Relaxed surfaces of Sb2Ga4O9 (Pbam)

Miller indices refer to the conventional cell with roughly a = 7.8 Å, b = 8.2 Å, c = 5.8 Å. A slab's termination, or an adsorbate's site, needn't be the most stable one. Unless it was free, the lattice is the bulk crystal's, which may come from another functional.

A (010) slab (16 Ga, 36 O and 8 Sb atoms), relaxed in r2SCAN:
60
Lattice="5.8748 0 0 0 8.0408 0 0 0 31.7775" pbc="T T F"
Sb 0 1.94 7.169
O 1.401 3.099 7.737
O 4.474 3.099 7.737
Ga 2.937 2.756 8.628
O 0 0.821 8.916
O 2.937 0.866 8.938
Ga 1.5 8.025 9.841
Ga 4.375 8.025 9.841
O 2.937 3.573 10.252
O 2.937 6.815 10.288
O 0 6.882 10.418
Ga 2.937 5.143 11.082
Sb 0 2.572 11.194
O 1.416 1.114 11.433
O 4.459 1.114 11.433
O 1.431 5.188 12.227
O 4.444 5.188 12.227
Sb 0 6.578 12.425
Ga 2.937 1.279 12.547
O 2.937 3.005 13.132
O 0 2.912 13.176
O 2.937 8.027 13.793
Ga 1.52 4.065 13.869
Ga 4.355 4.065 13.869
O 0 5.179 14.507
O 2.937 5.075 14.695
Ga 2.937 6.861 15.156
Sb 0 1.52 15.274
O 1.406 2.931 15.523
O 4.469 2.931 15.523
O 1.406 6.951 16.254
O 4.469 6.951 16.254
Sb 0 5.54 16.504
Ga 2.937 2.841 16.621
O 2.937 1.055 17.083
O 0 1.159 17.271
Ga 1.52 0.044 17.908
Ga 4.355 0.044 17.908
O 2.937 4.007 17.984
O 0 6.933 18.602
O 2.937 7.026 18.646
Ga 2.937 5.299 19.231
Sb 0 2.557 19.353
O 1.431 1.168 19.55
O 4.444 1.168 19.55
O 1.416 5.134 20.345
O 4.459 5.134 20.345
Sb 0 6.592 20.583
Ga 2.937 1.123 20.696
O 0 2.861 21.359
O 2.937 2.795 21.49
O 2.937 7.594 21.526
Ga 1.5 4.005 21.937
Ga 4.375 4.005 21.937
O 2.937 4.886 22.839
O 0 4.841 22.862
Ga 2.937 6.777 23.149
O 1.401 7.119 24.041
O 4.474 7.119 24.041
Sb 0 5.96 24.609
